Relaxed point defects in SrBiSbO6 (P312)

Each is one defect in a periodic cell, named by the atoms that it adds and removes. Nearby atoms may have rearranged, and its site needn't be the most stable one. Unless it was free, the lattice is the bulk crystal's, which may come from another functional.

O in place of one Sb atom (Bi8O49Sb7Sr8, charge +1, atomic moments summing to 1.7 μB), loosely relaxed in r2SCAN:
72
Lattice="0 0 10.7474 5.4341 9.4122 0 -5.4341 9.4122 0" pbc="T T T"
O -1.006 7.564 1.328
O 1.724 2.998 1.47
O -0.787 4.821 1.508
O 1.602 6.444 1.483
O -3.553 9.417 1.518
O 4.356 11.138 1.544
O -0.986 16.892 1.503
O 2.019 9.51 1.561
O 1.692 12.273 1.626
O 1.53 15.606 1.559
O -0.808 14.016 1.71
O -0.907 10.509 2.074
Bi -2.848 7.813 2.385
Bi 0.037 3.218 2.579
Sb -0.064 6.349 2.58
Bi 2.703 7.829 2.636
Sb 2.761 10.967 2.711
Sb -0.063 15.625 2.748
Bi 0.01 12.485 2.882
O -1.172 9.743 3.106
O -2.92 11.394 3.515
O -1.696 6.675 3.732
O 0.907 7.674 3.732
O -1.665 2.892 3.815
O 0.561 4.898 3.788
O 3.444 9.455 3.8
O -1.701 15.835 3.85
O 0.939 16.986 3.783
O 1.179 11.144 3.992
O 0.604 14.156 3.964
O -1.951 12.248 4.121
O -4.129 11.536 4.164
Sr -2.619 4.78 5.339
Sr 2.527 4.843 5.432
Sr -0.016 18.741 5.384
Sr 0.109 9.309 5.462
O -0.608 4.755 6.877
O 1.579 6.537 6.892
O -0.99 7.564 6.892
O -3.36 9.478 6.854
O 2.06 9.515 6.911
O -1.033 11.081 6.898
O 4.395 11.119 6.905
O 1.814 12.373 6.9
O -0.755 14.185 6.896
O 1.6 15.827 6.872
O -0.986 17.025 6.895
O -3.588 12.345 6.951
Bi 0.056 3.114 8.049
Bi -2.75 7.813 8.034
Sb -2.675 10.948 8.041
Sb 2.749 11.015 8.031
Bi 0.01 12.55 8.001
Sb -0.032 15.676 8.015
Sb -0.024 6.258 8.06
Bi 2.708 7.87 8.073
O 0.716 4.782 9.174
O -1.679 6.366 9.155
O 0.928 7.605 9.19
O -2.005 9.436 9.157
O 3.381 9.508 9.2
O -4.321 11.083 9.164
O 1.115 11.167 9.169
O -1.708 12.252 9.211
O 3.717 12.32 9.177
O 0.649 14.196 9.163
O -1.661 15.836 9.164
O 0.913 17.022 9.156
Sr 0.061 9.372 10.63
Sr 5.42 9.422 10.732
Sr 2.664 14.03 10.694
Sr -2.697 14.127 10.709

O in place of one Sb atom (Bi8O49Sb7Sr8, charge +3, atomic moments summing to 1.6 μB), loosely relaxed in r2SCAN:
72
Lattice="0 0 10.7474 5.4341 9.4122 0 -5.4341 9.4122 0" pbc="T T T"
O -0.933 7.566 1.338
O -3.51 9.419 1.342
O -0.693 4.814 1.515
O 1.681 6.402 1.537
O 1.612 15.645 1.489
O -0.958 16.919 1.467
O 2.084 9.488 1.566
O 1.719 12.231 1.613
O -0.724 14.046 1.601
O 4.408 11.145 1.662
O -3.529 12.318 1.886
O -0.961 10.418 2.083
Bi -2.733 7.746 2.384
Sb 0.034 6.345 2.613
Bi 2.766 7.825 2.675
Sb -0.008 15.642 2.653
Bi -0.146 3.261 2.76
Sb 2.712 10.935 2.77
Bi 0.023 12.518 2.819
O -3.027 11.589 3.005
O -1.302 9.712 3.137
O -4.435 7.719 3.621
O -1.622 6.599 3.734
O 0.954 7.673 3.755
O -2.02 12.444 3.789
O -1.586 15.852 3.841
O 0.599 4.863 3.856
O 3.444 9.461 3.856
O -4.114 11.361 3.882
O 3.609 12.324 3.918
O 0.656 14.197 3.88
O 1.078 11.117 3.961
Sr -2.7 4.822 5.455
Sr 2.635 4.843 5.5
Sr 0.04 9.299 5.506
Sr 0.004 18.684 5.475
O -0.664 4.741 6.911
O 1.532 6.498 6.885
O -1.019 7.565 6.949
O -3.367 9.485 6.94
O 2.027 9.503 6.882
O -1.056 11.089 6.94
O 4.395 11.083 6.906
O -3.607 12.312 6.944
O 1.795 12.372 6.899
O -0.722 14.195 6.903
O 1.572 15.909 6.894
O -1.026 16.991 6.887
Bi 0.044 3.1 8.045
Bi 2.659 7.846 8.035
Sb 2.727 10.997 7.998
Bi -0.001 12.561 8.024
Sb -0.04 15.691 8.043
Sb -0.055 6.234 8.085
Bi -2.755 7.834 8.122
Sb -2.682 10.963 8.103
O 0.696 4.759 9.192
O -1.698 6.355 9.208
O 0.922 7.562 9.209
O 3.287 9.481 9.186
O -4.324 11.123 9.234
O 1.119 11.192 9.172
O 3.722 12.25 9.188
O -1.719 12.287 9.245
O 0.65 14.211 9.178
O -1.677 15.858 9.171
O 0.877 17.047 9.196
O -2.031 9.46 9.276
Sr 0.159 9.392 10.588
Sr 5.243 9.426 10.612
Sr 2.674 13.974 10.64
Sr -2.671 14.182 10.64

O in place of one Sb atom (Bi8O49Sb7Sr8, charge -1), loosely relaxed in r2SCAN:
72
Lattice="0 0 10.7474 5.4341 9.4122 0 -5.4341 9.4122 0" pbc="T T T"
Sr 0.014 0.087 0.041
Sr -0.095 9.384 0.041
Sr -2.649 14.069 0.039
Sr 2.708 14.13 0.123
O -3.017 9.657 1.229
O -1.414 11.388 1.233
O -3.703 11.908 1.232
O -0.499 4.579 1.509
O -3.725 6.715 1.504
O -0.875 7.491 1.526
O 4.198 11.13 1.521
O 1.491 12.265 1.508
O -0.614 14.329 1.522
O 1.717 6.338 1.573
O 1.904 9.457 1.569
O -0.927 17.151 1.57
O -2.717 10.991 1.797
Sb 0.045 6.14 2.671
Bi 2.709 7.843 2.694
Sb 2.566 11.006 2.664
Sb 0.089 15.808 2.668
Bi -0.008 2.95 2.815
Bi -2.558 7.948 2.818
Bi -0.164 12.651 2.819
O -1.618 6.26 3.747
O 3.502 12.384 3.747
O 0.825 14.309 3.743
O 0.725 4.677 3.832
O -4.425 7.719 3.829
O 3.262 9.529 3.844
O 0.961 11.144 3.825
O -1.54 15.936 3.846
O 0.856 1.549 3.877
O 0.978 7.479 3.853
O -1.776 9.392 3.885
O -1.796 12.601 3.903
Sr 2.708 4.804 5.374
Sr 0.074 9.376 5.374
Sr 5.347 9.374 5.373
Sr 2.714 14.121 5.365
O -3.451 9.484 6.918
O -1.063 11.113 6.922
O -3.669 12.366 6.917
O -0.698 4.813 6.96
O 1.618 6.47 6.99
O -0.958 7.623 6.964
O 2.066 9.49 6.989
O 4.343 11.15 6.963
O 1.78 12.324 6.962
O -0.686 14.2 6.962
O 1.618 15.828 6.962
O -0.976 17.006 6.989
Sb -2.729 10.989 8.006
Bi 0.003 3.164 8.073
Sb -0.017 6.295 8.119
Bi -2.744 7.854 8.069
Sb 2.726 10.995 8.12
Bi -0.001 12.538 8.071
Sb -0.008 15.678 8.118
Bi 2.714 7.852 8.151
O 0.704 4.799 9.229
O -1.665 6.435 9.24
O -2.035 9.508 9.163
O -4.358 11.129 9.164
O 1.067 11.113 9.227
O -1.792 12.332 9.161
O 3.666 12.355 9.241
O 0.692 14.18 9.241
O 0.927 17.049 9.228
O 0.923 7.643 9.267
O 3.429 9.507 9.266
O -1.645 15.819 9.267

O in place of one Sb atom (Bi8O49Sb7Sr8, charge -3), loosely relaxed in r2SCAN:
72
Lattice="0 0 10.7474 5.4341 9.4122 0 -5.4341 9.4122 0" pbc="T T T"
Sr -5.288 9.495 0.079
Sr -0.108 9.495 0.111
Sr -2.592 13.954 0.102
Sr 2.558 14.209 0.123
O 1.266 2.901 0.807
O -0.914 11.423 1.19
O 4.219 11.016 1.437
O -0.832 4.863 1.489
O 1.627 6.42 1.488
O -0.58 14.328 1.491
O -3.725 6.684 1.615
O 1.917 9.478 1.595
O 1.811 12.412 1.633
O -0.904 17.122 1.578
O -0.925 7.729 1.718
O -3.453 9.595 1.852
Bi 0.037 3.09 2.35
Bi 2.716 7.831 2.649
Sb -0.01 6.231 2.658
O -3.194 10.712 2.716
Sb 2.688 11.002 2.678
Bi -0.144 12.524 2.682
Sb 0.064 15.725 2.704
Bi -2.647 7.918 3.027
O -4.358 10.957 3.529
O 0.786 4.674 3.614
O 0.82 14.23 3.733
O -1.582 2.818 3.765
O -1.597 6.232 3.846
O 3.372 9.47 3.822
O -1.636 15.83 3.784
O 0.998 7.497 3.859
O 1.128 11.168 3.863
O 0.877 17.02 3.963
O -1.574 12.54 4.073
O -2.04 9.087 4.495
Sr -0.009 0.047 5.32
Sr 2.684 4.719 5.272
Sr 0.123 9.43 5.327
Sr 2.731 13.964 5.26
O -0.658 4.824 6.927
O -3.492 9.434 6.946
O -1.066 11.036 6.934
O 4.341 11.191 6.925
O -3.695 12.291 6.853
O 1.763 12.302 6.928
O -0.7 14.186 6.913
O 1.672 15.752 6.94
O 1.677 6.477 6.955
O -0.889 7.655 6.973
O 2.095 9.496 6.973
O -0.906 17.05 6.959
Bi -2.703 7.806 8.034
Sb -2.751 10.945 7.992
Bi -0.024 12.514 8.03
Bi 0.016 3.181 8.076
Sb 0.045 6.305 8.093
Bi 2.761 7.86 8.129
Sb 2.741 11.006 8.105
Sb 0.011 15.656 8.055
O -4.398 11.069 9.09
O -1.83 12.32 9.098
O 0.788 4.81 9.172
O -1.612 6.414 9.213
O 0.969 7.663 9.237
O -2.094 9.476 9.194
O 3.486 9.526 9.234
O 1.08 11.121 9.196
O 3.656 12.399 9.199
O 0.654 14.148 9.192
O -1.616 15.808 9.212
O 0.98 16.969 9.214

O in place of one Sb atom (Bi8O49Sb7Sr8, charge +2, atomic moments summing to 0.8 μB), loosely relaxed in r2SCAN:
72
Lattice="0 0 10.7474 5.4341 9.4122 0 -5.4341 9.4122 0" pbc="T T T"
O -0.954 7.575 1.321
O -3.522 9.41 1.425
O -0.716 4.811 1.507
O 1.646 6.382 1.544
O 1.579 15.609 1.536
O -0.964 16.892 1.496
O 2.076 9.476 1.565
O 1.727 12.232 1.623
O -0.736 14.029 1.627
O 4.395 11.165 1.651
O -3.54 12.317 1.896
O -0.9 10.468 2.081
Bi -2.817 7.833 2.347
Sb -0.04 6.384 2.593
Bi 2.747 7.8 2.665
Sb -0.021 15.617 2.711
Bi -0.152 3.274 2.759
Sb 2.716 10.922 2.765
Bi 0.019 12.492 2.828
O -3.049 11.581 3.016
O -1.244 9.773 3.138
O -1.682 6.673 3.711
O 0.977 16.986 3.747
O 0.938 7.673 3.751
O 3.445 9.441 3.843
O -2.047 12.444 3.79
O -1.646 15.812 3.847
O 0.541 4.897 3.855
O -4.137 11.382 3.901
O 3.615 12.308 3.926
O 0.609 14.14 3.936
O 1.103 11.102 3.971
Sr -2.686 4.862 5.405
Sr 0.009 18.656 5.427
Sr 2.615 4.846 5.48
Sr 0.062 9.294 5.488
O -0.647 4.741 6.9
O 1.566 6.507 6.906
O -1.004 7.542 6.913
O -3.352 9.478 6.874
O 2.029 9.507 6.915
O -1.046 11.134 6.866
O 4.399 11.078 6.908
O -3.619 12.319 6.905
O 1.825 12.384 6.906
O -0.728 14.204 6.91
O 1.576 15.886 6.896
O -1.017 17.005 6.912
Bi 0.046 3.096 8.037
Sb -2.671 10.967 8.031
Sb 2.743 11.002 8.023
Bi 0.021 12.563 8.004
Sb -0.038 6.235 8.078
Bi -2.742 7.83 8.078
Bi 2.678 7.864 8.076
Sb -0.034 15.692 8.054
O 0.715 4.755 9.18
O -1.687 6.36 9.184
O 0.922 7.571 9.215
O -1.969 9.469 9.151
O 3.346 9.495 9.208
O -4.299 11.111 9.187
O 1.113 11.182 9.171
O -1.717 12.287 9.194
O 3.726 12.282 9.19
O 0.65 14.206 9.184
O -1.666 15.852 9.191
O 0.909 17.044 9.187
Sr 0.097 9.38 10.614
Sr 5.381 9.416 10.716
Sr 2.666 14.009 10.672
Sr -2.661 14.169 10.667

O in place of one Sb atom (Bi8O49Sb7Sr8, charge -2, atomic moments summing to 0.9 μB), loosely relaxed in r2SCAN:
72
Lattice="0 0 10.7474 5.4341 9.4122 0 -5.4341 9.4122 0" pbc="T T T"
Sr -5.355 9.47 0.032
Sr -0.081 9.499 0.083
Sr -2.573 13.978 0.079
Sr 2.58 14.181 0.087
O 1.437 2.874 1.043
O -0.939 11.417 1.173
O -0.789 4.863 1.49
O 1.651 6.422 1.501
O 4.245 11.069 1.45
O -0.579 14.327 1.491
O -3.719 6.658 1.602
O 1.956 9.483 1.574
O 1.8 12.411 1.622
O -0.882 17.125 1.591
O -0.924 7.706 1.682
O -3.528 9.581 1.845
Bi 0.011 3.125 2.42
Sb 0.024 6.248 2.663
Bi 2.735 7.845 2.653
O -3.263 10.66 2.737
Sb 2.678 11.011 2.673
Bi -0.158 12.514 2.665
Sb 0.065 15.713 2.708
Bi -2.635 7.876 2.967
O -4.401 10.9 3.555
O 0.765 4.689 3.668
O 0.797 14.212 3.741
O -1.605 2.838 3.783
O 3.379 9.493 3.814
O 1.111 11.16 3.845
O -1.614 15.861 3.805
O -1.569 6.278 3.865
O 1.009 7.521 3.854
O -1.627 12.52 4.022
O 0.934 17.005 3.957
O -1.997 9.25 4.266
Sr 2.715 4.727 5.295
Sr 0.132 9.44 5.345
Sr 2.71 13.995 5.293
Sr 5.376 9.393 5.369
O -3.694 12.289 6.848
O -0.67 4.821 6.922
O -3.477 9.438 6.929
O -1.069 11.037 6.931
O 4.348 11.173 6.923
O 1.764 12.295 6.921
O -0.692 14.182 6.916
O 1.661 15.768 6.944
O 1.665 6.463 6.954
O -0.911 7.648 6.955
O 2.105 9.486 6.959
O -0.923 17.03 6.963
Bi -2.71 7.813 8.047
Sb -2.75 10.95 7.997
Bi -0.022 12.508 8.031
Bi 0.015 3.176 8.059
Sb 0.029 6.3 8.088
Bi 2.746 7.85 8.129
Sb 2.741 10.998 8.096
Sb 0.008 15.652 8.066
O -4.388 11.097 9.12
O -1.826 12.325 9.097
O 0.763 4.802 9.182
O -1.62 6.416 9.215
O 0.953 7.66 9.231
O -2.098 9.48 9.2
O 3.469 9.515 9.233
O 1.085 11.116 9.189
O 3.662 12.383 9.195
O 0.657 14.144 9.195
O -1.619 15.813 9.223
O 0.968 16.976 9.219

Sr in place of one O atom (Bi8O47Sb8Sr9, charge +2), loosely relaxed in r2SCAN:
72
Lattice="0 0 10.7474 5.4341 9.4122 0 -5.4341 9.4122 0" pbc="T T T"
Sr -2.791 10.761 0.167
O -0.797 7.73 1.349
O -0.663 4.793 1.474
O 2.422 9.359 1.476
O 1.821 12.087 1.501
O 1.639 15.657 1.5
O -0.977 16.756 1.511
O 1.69 6.416 1.553
O -0.655 13.995 1.633
O -0.861 1.645 1.657
O -1.182 11.006 1.942
O -3.532 12.285 1.864
Bi -2.809 7.989 2.376
Sb -0.041 6.397 2.547
Sb 2.85 10.862 2.72
Sb 0.095 15.559 2.703
Bi -0.035 3.252 2.756
Bi 2.813 7.715 2.791
Bi 0.177 12.462 2.783
Sb -2.641 11.255 3.361
O -1.684 6.675 3.615
O 0.934 16.978 3.74
O 0.568 4.937 3.821
O 0.974 7.647 3.776
O 1.156 10.913 3.791
O 3.609 12.344 3.803
O 0.859 14.109 3.847
O 3.518 9.397 3.875
O -1.559 15.693 3.872
O -2.312 9.547 4.089
O 1.024 2.006 4.158
O -1.489 12.502 4.192
Sr -2.591 4.947 5.305
Sr -5.311 9.294 5.332
Sr -0.12 9.258 5.328
Sr 2.586 4.804 5.406
O -3.31 9.381 6.848
O 1.885 9.57 6.812
O -1.054 11.205 6.826
O -0.664 4.689 6.915
O 1.553 6.436 6.859
O -0.99 7.47 6.918
O 4.437 7.694 6.896
O 4.306 11.033 6.926
O -3.713 12.267 6.855
O 1.735 12.503 6.887
O -0.895 14.326 7.021
O 1.563 15.849 6.96
Bi 2.6 7.908 7.89
Sb -2.695 10.931 7.853
Sb 2.598 11.067 7.946
Bi -0.026 3.033 8.048
Bi -0.069 12.672 8.006
Sb -0.023 6.159 8.084
Bi -2.696 7.777 8.096
Sb -0.059 15.797 8.093
O -1.896 9.487 9.097
O -4.351 10.942 9.099
O 0.987 11.273 9.134
O 0.747 4.667 9.172
O -1.665 6.311 9.21
O 0.956 7.49 9.171
O 2.984 9.534 9.178
O 3.647 12.249 9.186
O -1.876 12.26 9.172
O 0.95 17.131 9.221
O 3.796 6.764 9.253
O 0.512 14.281 9.262
Sr 2.878 5.028 10.707
Sr 4.775 9.137 10.651
Sr 0.521 9.318 10.69
Sr 2.651 14.019 10.741

Sr in place of one O atom (Bi8O47Sb8Sr9, charge +4), loosely relaxed in r2SCAN:
72
Lattice="0 0 10.7474 5.4341 9.4122 0 -5.4341 9.4122 0" pbc="T T T"
Sr -2.789 10.665 0.073
O -0.659 4.819 1.542
O 1.593 6.601 1.485
O 2.32 9.443 1.501
O 1.907 12.237 1.49
O -0.651 14.097 1.546
O 1.625 15.957 1.497
O -1.012 16.893 1.527
O -0.858 1.637 1.62
O -1.024 7.703 1.642
O -3.523 12.265 1.735
O -1.132 11.065 1.813
Bi 0.016 3.195 2.716
Sb 0.054 6.297 2.676
Sb 2.856 10.932 2.688
Bi 0.209 12.55 2.675
Sb -0.011 15.641 2.655
Bi 2.758 7.819 2.795
Bi -2.698 7.632 2.891
Sb -2.578 11.283 3.202
O 0.884 14.241 3.727
O 0.826 4.818 3.751
O 0.952 7.634 3.844
O -2.209 9.471 3.796
O 1.176 11.066 3.772
O 3.712 12.314 3.829
O -1.595 15.768 3.849
O 0.884 17.077 3.79
O -1.541 6.325 3.919
O 3.46 9.462 3.882
O -4.315 11.287 4.032
O -1.436 12.47 4.115
Sr -0.017 9.413 5.389
Sr 5.397 9.453 5.438
Sr 2.696 4.762 5.462
Sr 2.714 14.03 5.463
O -3.291 9.394 6.709
O 1.619 2.841 6.807
O -1.1 11.286 6.793
O -0.717 4.677 6.925
O 1.588 6.383 6.86
O -0.916 7.525 6.872
O 1.917 9.528 6.863
O 1.588 15.809 6.923
O -0.974 17.089 6.907
O 4.219 11.055 6.977
O 1.651 12.394 6.974
O -0.841 14.303 7.051
Sb -2.748 10.942 7.778
Bi 2.628 7.85 7.913
Sb -0.022 6.157 8.033
Bi -2.671 7.792 7.977
Bi -0.08 3.031 8.078
Sb 2.545 11.017 8.06
Bi -0.12 12.646 8.11
Sb -0.013 15.782 8.099
O -1.896 9.503 8.981
O -4.387 10.893 9.047
O 0.678 4.655 9.183
O -1.643 6.385 9.17
O 0.998 7.396 9.188
O -4.424 7.73 9.166
O 0.909 11.205 9.218
O -1.976 12.27 9.159
O 3.85 6.744 9.276
O 2.923 9.473 9.252
O 3.609 12.221 9.262
O 0.561 14.273 9.288
Sr 4.822 9.154 10.558
Sr -2.719 4.713 10.688
Sr 2.739 5.046 10.654
Sr 0.482 9.198 10.671

Sr in place of one O atom (Bi8O47Sb8Sr9, charge +3, atomic moments summing to 0.8 μB), loosely relaxed in r2SCAN:
72
Lattice="0 0 10.7474 5.4341 9.4122 0 -5.4341 9.4122 0" pbc="T T T"
Sr -2.798 10.756 0.132
O -0.859 7.732 1.446
O -0.68 4.803 1.51
O 1.645 6.469 1.527
O 2.391 9.373 1.476
O 1.833 12.114 1.492
O 1.629 15.724 1.485
O -1.004 16.766 1.496
O -0.866 1.641 1.644
O -0.654 14.003 1.601
O -3.539 12.288 1.831
O -1.184 11.014 1.914
Sb -0.007 6.345 2.611
Bi -2.753 7.858 2.559
Bi -0.03 3.229 2.749
Sb 2.844 10.873 2.706
Sb 0.048 15.567 2.675
Bi 2.793 7.74 2.785
Bi 0.185 12.474 2.758
Sb -2.632 11.277 3.314
O -1.642 6.554 3.728
O 0.9 17.013 3.735
O 0.651 4.884 3.814
O 0.968 7.635 3.8
O 1.156 10.94 3.785
O 3.628 12.325 3.809
O 0.863 14.147 3.802
O 3.501 9.406 3.868
O -1.571 15.711 3.858
O -2.302 9.521 3.996
O 1.045 1.964 4.125
O -1.472 12.487 4.182
Sr -2.634 4.826 5.376
Sr 2.622 4.803 5.436
Sr -0.084 9.295 5.362
Sr -5.37 9.354 5.379
O -3.282 9.387 6.797
O 1.9 9.567 6.822
O -1.051 11.224 6.82
O -3.727 12.267 6.837
O -0.665 4.693 6.922
O 1.562 6.433 6.865
O -0.965 7.49 6.917
O 4.439 7.692 6.894
O 4.289 11.053 6.929
O 1.717 12.483 6.907
O -0.871 14.327 7.024
O 1.572 15.845 6.951
Sb -2.699 10.935 7.828
Bi 2.607 7.9 7.899
Sb 2.592 11.064 7.968
Bi -0.079 12.673 8.033
Bi -0.026 3.038 8.053
Sb -0.019 6.164 8.081
Bi -2.686 7.784 8.068
Sb -0.045 15.804 8.093
O -1.893 9.495 9.071
O -4.358 10.925 9.071
O 0.74 4.668 9.178
O -1.658 6.333 9.208
O 0.969 7.476 9.184
O 2.968 9.53 9.193
O 0.981 11.275 9.156
O 3.649 12.245 9.198
O -1.9 12.268 9.166
O 0.967 17.147 9.203
O 3.816 6.774 9.259
O 0.522 14.289 9.269
Sr 4.781 9.135 10.619
Sr 2.844 5.05 10.68
Sr 0.508 9.315 10.665
Sr 2.666 14.029 10.71

Sr in place of one Bi atom (Bi7O48Sb8Sr9, charge -3), relaxed in r2SCAN:
72
Lattice="0 0 10.7474 5.4341 9.4122 0 -5.4341 9.4122 0" pbc="T T T"
Sr -0.016 0.066 0.101
Sr -2.65 4.687 0.1
Sr 2.668 4.656 0.098
Sr -0.004 9.408 0.061
O -0.736 5.029 1.443
O 4.157 10.962 1.44
O -3.42 12.237 1.442
O 1.666 6.465 1.522
O -3.372 9.436 1.512
O 1.715 12.328 1.52
O -0.919 7.724 1.588
O 1.916 9.455 1.587
O -0.995 11.051 1.588
O -0.698 14.202 1.552
O 1.632 15.823 1.551
O -0.937 17.033 1.551
Sr 0.003 3.132 2.693
Sb 0.003 6.289 2.688
Bi -2.697 7.848 2.684
Bi 2.7 7.854 2.685
Sb -2.701 10.964 2.683
Sb 2.697 10.974 2.684
Bi -0.003 12.53 2.687
Sb -0.002 15.687 2.686
O 0.923 7.727 3.784
O -1.911 9.45 3.779
O 3.377 9.446 3.85
O 0.992 11.051 3.783
O 0.688 14.202 3.824
O -1.632 15.831 3.823
O 0.941 17.028 3.82
O 0.743 5.032 3.933
O -1.663 6.462 3.85
O -4.164 10.937 3.922
O 3.416 12.244 3.929
O -1.724 12.32 3.851
Sr 0.013 0.054 5.274
Sr -2.675 4.659 5.273
Sr 2.659 4.694 5.273
Sr 0.002 9.41 5.312
O -0.703 4.783 6.933
O 1.639 6.42 6.929
O -0.944 7.625 6.933
O -3.409 9.487 6.924
O 2.021 9.484 6.932
O -1.077 11.125 6.93
O 4.358 11.118 6.935
O -3.658 12.334 6.933
O 1.769 12.324 6.926
O -0.703 14.198 6.929
O 1.64 15.821 6.928
O -0.938 17.038 6.929
Bi -0.001 3.137 8.057
Sb -0.001 6.275 8.06
Bi -2.725 7.84 8.06
Bi 2.723 7.837 8.062
Sb -2.717 10.979 8.057
Sb 2.714 10.977 8.059
Bi 0.001 12.555 8.06
Sb 0 15.685 8.062
O 0.7 4.781 9.183
O -1.64 6.423 9.193
O 0.944 7.621 9.19
O -2.021 9.488 9.186
O 3.409 9.486 9.192
O -4.361 11.119 9.182
O 1.074 11.119 9.187
O -1.771 12.325 9.191
O 3.657 12.333 9.18
O 0.705 14.197 9.193
O -1.641 15.819 9.194
O 0.936 17.04 9.193

Sr in place of one Bi atom (Bi7O48Sb8Sr9, charge -2, atomic moments summing to 0.9 μB), loosely relaxed in r2SCAN:
72
Lattice="0 0 10.7474 5.4341 9.4122 0 -5.4341 9.4122 0" pbc="T T T"
Sr -0.005 9.405 0.025
Sr -0.007 0.041 0.067
Sr -2.674 4.691 0.065
Sr 2.683 4.683 0.065
O 4.167 10.974 1.445
O -0.738 5.028 1.47
O 1.657 6.459 1.535
O -3.369 9.443 1.523
O -3.42 12.24 1.466
O 1.713 12.322 1.513
O -0.938 17.033 1.549
O -0.921 7.714 1.585
O 1.925 9.445 1.566
O -0.999 11.06 1.577
O -0.699 14.203 1.551
O 1.631 15.824 1.551
Sr 0.004 3.131 2.692
Sb 0.005 6.317 2.705
Bi -2.705 7.84 2.688
Bi 2.708 7.848 2.684
Sb -2.67 10.947 2.692
Sb 2.675 10.955 2.659
Bi -0.003 12.541 2.685
Sb -0.004 15.689 2.685
O 0.934 7.724 3.801
O -1.921 9.444 3.795
O 3.379 9.457 3.833
O 1.003 11.057 3.783
O 0.689 14.202 3.822
O -1.632 15.832 3.824
O 0.941 17.028 3.821
O 0.738 5.02 3.925
O -1.659 6.462 3.855
O -4.166 10.946 3.909
O 3.414 12.246 3.898
O -1.721 12.315 3.851
Sr 0 0.031 5.306
Sr -2.691 4.681 5.309
Sr 2.682 4.696 5.307
Sr 0.004 9.413 5.346
O -0.701 4.783 6.931
O 1.638 6.42 6.929
O -0.945 7.623 6.932
O -3.411 9.488 6.924
O 2.027 9.484 6.927
O -1.08 11.127 6.928
O 4.356 11.123 6.928
O -3.662 12.333 6.93
O 1.767 12.323 6.923
O -0.697 14.196 6.926
O 1.638 15.826 6.926
O -0.94 17.034 6.926
Bi -0.002 3.137 8.057
Sb -0.002 6.274 8.06
Bi -2.724 7.841 8.059
Bi 2.722 7.838 8.061
Sb -2.718 10.982 8.058
Sb 2.715 10.977 8.057
Bi -0.001 12.551 8.061
Sb 0 15.685 8.061
O 0.693 4.781 9.189
O -1.64 6.424 9.195
O 0.946 7.617 9.193
O -2.028 9.489 9.188
O 3.41 9.486 9.191
O -4.36 11.124 9.187
O 1.076 11.12 9.187
O -1.772 12.326 9.194
O 3.657 12.33 9.183
O 0.7 14.195 9.194
O -1.639 15.823 9.195
O 0.939 17.036 9.194

Sr in place of one Sb atom (Bi8O48Sb7Sr9, charge -3), loosely relaxed in r2SCAN:
72
Lattice="0 0 10.7474 5.4341 9.4122 0 -5.4341 9.4122 0" pbc="T T T"
Sr -5.379 9.44 0.077
Sr -0.049 9.441 0.073
Sr -2.717 14.054 0.073
Sr 2.717 14.115 0.061
O 1.455 3.056 1.303
O -3.375 9.139 1.307
O -0.801 11.331 1.297
O 1.656 6.415 1.542
O 2.013 9.471 1.539
O -0.947 17.049 1.542
O -0.779 4.819 1.577
O -0.875 7.618 1.566
O 4.313 11.072 1.557
O 1.847 12.379 1.573
O -0.718 14.256 1.554
O 1.653 15.74 1.576
Bi -0.033 3.138 2.683
Sb 0.002 6.262 2.685
Bi -2.704 7.811 2.69
Bi 2.721 7.841 2.677
Sr -2.718 10.978 2.71
Sb 2.705 10.981 2.681
Bi 0.021 12.574 2.679
Sb 0.011 15.689 2.681
O 0.723 4.818 3.805
O -1.638 6.312 3.793
O 0.967 7.611 3.83
O 3.398 9.475 3.827
O 1.092 11.073 3.799
O 3.57 12.378 3.787
O 0.787 14.24 3.787
O -1.642 15.844 3.825
O 0.897 17.031 3.808
O 0.762 1.881 4.064
O -2.027 9.131 4.077
O -1.463 12.508 4.065
Sr -5.413 9.42 5.302
Sr -0.02 9.417 5.302
Sr -2.712 14.095 5.301
Sr 2.716 14.115 5.309
O -0.696 4.786 6.927
O 1.641 6.422 6.932
O -0.941 7.618 6.934
O -3.434 9.488 6.939
O 2.029 9.483 6.931
O -1.069 11.102 6.938
O 4.353 11.123 6.931
O -3.649 12.342 6.934
O 1.777 12.325 6.927
O -0.691 14.196 6.932
O 1.638 15.825 6.928
O -0.947 17.029 6.932
Sb -2.718 10.978 8.049
Bi 0.005 3.137 8.055
Sb 0.002 6.276 8.063
Bi -2.721 7.844 8.057
Bi 2.719 7.841 8.072
Sb 2.721 10.975 8.062
Bi 0 12.541 8.056
Sb -0.003 15.682 8.064
O 0.695 4.786 9.187
O -1.642 6.416 9.191
O 0.942 7.626 9.198
O -2.011 9.49 9.171
O 3.421 9.487 9.197
O -4.36 11.11 9.168
O 1.084 11.118 9.186
O -1.783 12.336 9.167
O 3.664 12.33 9.19
O 0.698 14.188 9.191
O -1.641 15.822 9.198
O 0.94 17.028 9.189
